Relaxed structures from a DFT study of interstitial O at the coincidence interface of NiAl(110) with Ta-terminated WC-type TaN(0001)

They can include metastable forms and reference structures, such as a clean host or a free molecule. Learned potentials proposed many of the starting structures, and made any amorphous part.

A slab (Al78N60Ni78OTa80), relaxed in r2SCAN with the first 66 atoms held:
297
Lattice="-8.5906 8.0993 0 -5.7271 -12.149 0 0 0 34.22" pbc="T T F"
N -5.776 -12.077 13.678
N -7.926 -10.06 13.691
N -5.057 -9.253 13.666
N -7.192 -7.238 13.715
N -4.347 -6.405 13.658
N -9.377 -5.212 13.719
N -6.496 -4.389 13.7
N -3.619 -3.574 13.664
N -11.529 -3.186 13.681
N -8.662 -2.391 13.712
N -5.774 -1.571 13.706
N -2.891 -0.736 13.701
N -10.801 -0.348 13.687
N -7.946 0.446 13.712
N -5.075 1.257 13.721
N -10.095 2.502 13.665
N -7.24 3.281 13.685
N -4.354 4.089 13.689
N -9.35 5.323 13.689
N -6.504 6.116 13.692
Ta -6.258 -10.439 15.127
Ta -10.57 -6.49 15.116
Ta -4.807 -4.744 15.087
Ta -12.706 -4.4 15.136
Ta -1.972 -3.976 15.134
Ta -4.045 -1.955 15.143
Ta -12.017 -1.556 15.139
Ta -1.183 -1.141 15.142
Ta -11.3 1.288 15.13
Ta -8.502 2.066 15.136
Ta -8.389 -8.433 15.154
Ta -5.473 -7.631 15.151
Ta -7.681 -5.612 15.211
Ta -9.924 -3.611 15.167
Ta -6.971 -2.798 15.161
Ta -9.159 -0.771 15.153
Ta -6.274 0.002 15.209
Ta -3.388 0.92 15.209
Ta -5.632 2.887 15.154
Ta -7.689 4.861 15.161
Ni -6.776 -7.657 17.292
Ni -6.16 -3.87 17.343
Ni -3.618 -3.742 17.341
Ni -8.66 -3.427 17.311
Ni -9.226 4.608 17.335
Al -5 -9.488 17.447
Ni -9.249 -7.402 17.401
Al -4.876 -5.99 17.439
Ni -12.14 -3.371 17.392
Ni -11.786 0.283 17.415
Ni -0.622 0.339 17.368
Ni -8.971 0.642 17.386
Ni -6.026 4.74 17.429
Al -7.783 -9.829 17.483
Al -10.506 -5.218 17.467
Al -10.401 -1.681 17.462
Al -2.237 -1.731 17.526
Al -7.613 -1.33 17.498
Al -10.517 2.52 17.458
Al -7.501 2.811 17.491
Al -7.726 6.531 17.461
Al -5.051 -1.598 17.575
Ni -3.52 0.257 17.595
Ni -6.215 0.777 17.558
Al -4.656 2.576 17.6
Al -7.745 -5.571 17.841
Ta -6.258 -10.475 6.503
Ta -8.406 -8.45 6.508
Ta -5.543 -7.64 6.502
Ta -10.552 -6.427 6.507
Ta -7.69 -5.615 6.508
Ta -4.827 -4.804 6.502
Ta -12.7 -4.401 6.503
Ta -1.962 -3.995 6.5
Ta -9.836 -3.592 6.508
Ta -6.974 -2.78 6.509
Ta -4.111 -1.969 6.506
Ta -11.984 -1.566 6.502
Ta -1.247 -1.16 6.503
Ta -9.12 -0.757 6.507
Ta -6.257 0.054 6.511
Ta -3.395 0.864 6.509
Ta -11.268 1.269 6.5
Ta -8.404 2.077 6.505
Ta -5.541 2.887 6.509
Ta -7.688 4.913 6.504
N -5.781 -12.094 7.971
N -7.931 -10.069 7.976
N -5.066 -9.259 7.97
N -7.215 -7.234 7.976
N -4.35 -6.424 7.968
N -12.223 -6.021 7.973
N -9.361 -5.211 7.978
N -6.5 -4.399 7.976
N -3.634 -3.587 7.97
N -11.507 -3.186 7.973
N -8.645 -2.376 7.978
N -5.783 -1.565 7.979
N -2.918 -0.753 7.975
N -10.791 -0.351 7.971
N -7.928 0.458 7.977
N -5.066 1.268 7.98
N -10.076 2.485 7.969
N -7.212 3.293 7.975
N -4.35 4.103 7.978
N -9.36 5.32 7.97
Ta -6.262 -10.47 9.376
Ta -8.41 -8.447 9.384
Ta -5.546 -7.635 9.376
Ta -10.557 -6.424 9.383
Ta -7.694 -5.612 9.387
Ta -4.831 -4.8 9.374
Ta -12.704 -4.398 9.377
Ta -1.965 -3.99 9.372
Ta -9.841 -3.589 9.384
Ta -6.978 -2.778 9.386
Ta -4.114 -1.965 9.381
Ta -11.988 -1.563 9.375
Ta -1.249 -1.155 9.378
Ta -9.125 -0.754 9.383
Ta -6.262 0.056 9.389
Ta -3.398 0.868 9.387
Ta -11.272 1.273 9.372
Ta -8.409 2.08 9.379
Ta -5.546 2.889 9.386
Ta -7.693 4.916 9.378
N -5.781 -12.09 10.821
N -7.933 -10.067 10.83
N -5.067 -9.255 10.82
N -7.216 -7.228 10.833
N -4.351 -6.42 10.815
N -9.36 -5.211 10.836
N -6.505 -4.399 10.831
N -3.634 -3.581 10.818
N -11.509 -3.185 10.825
N -8.648 -2.376 10.834
N -5.784 -1.563 10.836
N -2.918 -0.748 10.831
N -10.793 -0.349 10.823
N -7.93 0.457 10.834
N -5.067 1.267 10.839
N -10.078 2.487 10.818
N -7.216 3.291 10.829
N -4.353 4.099 10.832
N -9.36 5.325 10.822
N -6.499 6.127 10.825
Ta -4.83 -4.795 12.249
Ta -6.259 -10.466 12.259
Ta -8.408 -8.447 12.274
Ta -5.544 -7.629 12.261
Ta -10.557 -6.429 12.267
Ta -7.693 -5.613 12.292
Ta -12.704 -4.401 12.261
Ta -1.963 -3.984 12.253
Ta -9.842 -3.593 12.277
Ta -6.981 -2.778 12.279
Ta -4.11 -1.957 12.27
Ta -11.988 -1.561 12.26
Ta -1.245 -1.15 12.267
Ta -9.127 -0.759 12.274
Ta -6.261 0.051 12.289
Ta -3.397 0.869 12.286
Ta -11.273 1.277 12.254
Ta -8.413 2.075 12.266
Ta -5.548 2.88 12.277
Ta -7.694 4.914 12.266
Ni -3.436 -5.674 19.425
Al -13.467 -3.561 19.448
Ni -11.992 -1.536 19.42
Ni -6.356 -9.676 19.487
Al -4.875 -7.684 19.475
Al -10.544 -7.567 19.543
Ni -11.951 -5.514 19.458
Al -4.858 -3.613 19.499
Al -2.026 -3.605 19.462
Al -10.514 -3.491 19.487
Ni -9.025 -1.499 19.508
Al -2.008 0.424 19.519
Al -10.496 0.481 19.452
Al -7.665 0.562 19.53
Ni -9.085 2.552 19.451
Al -7.675 4.612 19.467
Ni -9.184 6.549 19.465
Al -7.753 -7.635 19.556
Ni -6.211 -5.632 19.612
Al -7.642 -3.534 19.556
Ni -3.51 -1.571 19.593
Ni -6.281 -1.499 19.622
Al -4.858 0.505 19.603
Ni -3.385 2.483 19.603
Ni -6.212 2.58 19.572
Ni -9.197 -5.556 19.655
Al -4.835 -9.637 21.483
Ni -6.265 -7.601 21.531
Ni -12.009 -3.539 21.472
Ni -3.418 -3.528 21.52
Al -10.552 -1.537 21.496
Al -1.974 -1.538 21.547
Ni -11.973 0.471 21.459
Ni -9.128 0.499 21.525
Ni -0.543 0.482 21.523
Al -10.57 2.522 21.477
Al -7.718 2.537 21.537
Ni -9.143 4.55 21.473
Ni -6.277 4.529 21.541
Al -7.705 6.57 21.505
Al -7.69 -9.634 21.574
Ni -9.142 -7.586 21.595
Al -10.607 -5.571 21.59
Al -7.692 -5.583 21.587
Al -4.799 -5.594 21.552
Ni -9.13 -3.572 21.553
Ni -6.252 -3.576 21.579
Al -7.707 -1.532 21.591
Al -4.86 -1.524 21.616
Ni -6.285 0.517 21.608
Ni -3.404 0.482 21.603
Al -4.829 2.524 21.599
Ni -6.22 -9.626 23.544
Al -4.81 -7.598 23.522
Ni -3.387 -5.567 23.545
Al -13.408 -3.565 23.534
Al -1.975 -3.54 23.537
Ni -11.991 -1.531 23.528
Al -10.577 0.49 23.52
Ni -9.173 2.515 23.539
Al -7.686 -7.603 23.586
Ni -12.016 -5.605 23.592
Ni -9.138 -5.593 23.615
Ni -6.25 -5.573 23.593
Al -10.579 -3.567 23.551
Al -7.708 -3.56 23.592
Al -4.826 -3.545 23.581
Ni -9.157 -1.539 23.575
Ni -6.285 -1.532 23.628
Ni -3.395 -1.504 23.608
Al -7.724 0.487 23.59
Al -4.845 0.503 23.616
Al -1.955 0.503 23.586
Ni -6.306 2.511 23.583
Ni -3.389 2.527 23.593
Al -7.722 4.542 23.556
Al -4.853 4.534 23.599
Ni -9.122 6.579 23.58
Al -7.622 -9.623 25.542
Ni -6.208 -7.58 25.545
Ni -11.988 0.492 25.545
Al -7.783 2.516 25.541
Ni -6.216 -11.672 25.568
Al -4.804 -9.637 25.56
Ni -9.142 -7.637 25.632
Al -10.572 -5.614 25.605
Al -7.694 -5.587 25.629
Al -4.808 -5.554 25.584
Ni -11.992 -3.591 25.572
Ni -9.154 -3.585 25.589
Ni -6.265 -3.539 25.599
Ni -3.399 -3.509 25.579
Al -10.585 -1.558 25.577
Al -7.722 -1.534 25.629
Al -4.845 -1.502 25.618
Al -1.977 -1.5 25.617
Ni -9.189 0.472 25.557
Ni -6.279 0.523 25.641
Ni -3.414 0.534 25.637
Al -10.587 2.533 25.566
Al -4.843 2.515 25.585
Ni -6.271 4.494 25.631
Ni -9.171 4.567 25.561
Al -7.687 6.54 25.612
Ni -6.199 -9.634 27.491
Ni -11.954 -5.676 27.548
Ni -9.173 -5.664 27.541
Ni -3.383 -5.555 27.506
Ni -6.204 -5.545 27.506
Ni -12.012 -1.557 27.5
Ni -9.199 -1.571 27.512
Ni -6.249 -1.462 27.549
Ni -3.446 -1.44 27.547
Ni -9.201 2.518 27.499
Ni -6.644 2.503 27.542
Ni -3.032 2.529 27.543
Ni -9.126 6.57 27.516
Al -7.585 -7.554 27.696
Al -4.8 -7.593 27.685
Al -13.382 -3.6 27.697
Al -10.572 -3.606 27.713
Al -7.709 -3.562 27.686
Al -4.83 -3.511 27.71
Al -2.008 -3.511 27.697
Al -7.818 0.436 27.71
Al -10.603 0.48 27.69
Al -1.878 0.465 27.714
Al -4.843 0.667 27.743
Al -4.839 4.358 27.741
Al -7.794 4.57 27.717
O -4.836 2.51 28.355
